Relaxed structures: P63/mmc PtSn(10-10) on Cmcm Sr2Ta2O7(010)

1 cell of PtSn(10-10) on 1 of Sr2Ta2O7(010), with [1-210] along [100]; the film is strained by +4.1% and −4.2% in the plane and +0.6% along its normal. The learned potential PET-MAD placed the film on the substrate, for up to three pairs of terminations. DFT then relaxed up to 6 Å on each side of the interface, with the rest of the substrate held and the rest of the film rigid, and the same atoms of each slab alone.

The interface (28 O, 8 Pt, 8 Sn, 8 Sr and 8 Ta atoms), relaxed in r2SCAN+rVV10:
60
Lattice="3.9549 0 0 0 5.6893 0 0 0 53.76" pbc="T T F"
O 1.979 2.858 6.959
O 1.978 5.657 6.971
Sr 0 4.257 7.465
Ta 1.979 1.418 8.078
O 0 1.422 8.441
O 1.977 0.03 9.808
O 1.975 2.824 9.8
Sr 0.005 1.424 11.044
Ta 1.982 4.268 11.032
O 0 4.267 11.241
O 1.977 0 12.522
O 1.977 2.845 12.522
O 0 1.422 13.803
Ta 1.977 1.422 14.019
Sr 0 4.267 13.977
O 1.977 2.893 15.227
O 1.977 5.641 15.227
O 0 4.267 16.586
Ta 1.977 4.267 16.873
O 1.977 2.907 18.144
O 1.977 5.627 18.144
Sr 0 1.422 18.31
Sr 1.977 4.267 20.326
O 0 0.062 20.492
O 0 2.783 20.492
Ta 0 1.422 21.764
O 1.977 1.422 22.05
O 0 0.048 23.41
O 0 2.796 23.41
Ta 0 4.267 24.618
Sr 1.977 1.422 24.66
O 1.977 4.267 24.833
O 0 0 26.114
O 0 2.845 26.114
O 1.978 1.434 27.403
Ta 0 1.437 27.616
Sr 1.978 4.269 27.56
O 0 5.568 28.731
O 0 2.837 28.887
O 1.978 4.252 30.197
Ta 0 4.388 30.451
O 0 0.214 31.475
O 0.001 3.163 31.928
Sr 1.978 1.543 32.017
Sn 0.003 4.036 33.974
Pt 1.981 5.507 34.952
Pt 1.981 2.619 35.075
Sn 0.003 1.18 36.211
Sn 1.981 4.098 37.356
Pt 0.004 2.639 38.572
Pt 0.004 5.491 38.602
Sn 1.982 1.226 39.832
Sn 0.004 4.071 40.939
Pt 1.979 2.648 42.172
Pt 1.98 5.494 42.174
Sn 0.004 1.229 43.421
Sn 1.984 4.073 44.51
Pt 0.005 2.677 45.712
Pt 0.004 5.475 45.708
Sn 1.984 1.232 46.857

The strained slab of P63/mmc PtSn(10-10) alone (8 Pt and 8 Sn atoms), relaxed in r2SCAN+rVV10:
16
Lattice="3.9549 0 0 0 5.6893 0 0 0 26.88" pbc="T T F"
Sn 0.007 4.063 6.959
Pt 1.984 2.643 8.136
Pt 1.984 5.483 8.136
Sn 0.007 1.218 9.261
Sn 1.984 4.063 10.413
Pt 0.006 2.636 11.635
Pt 0.006 5.49 11.635
Sn 1.984 1.218 12.885
Sn 0.007 4.063 13.993
Pt 1.981 2.64 15.226
Pt 1.982 5.486 15.228
Sn 0.006 1.221 16.475
Sn 1.986 4.065 17.563
Pt 0.007 2.668 18.766
Pt 0.006 5.466 18.762
Sn 1.986 1.224 19.91
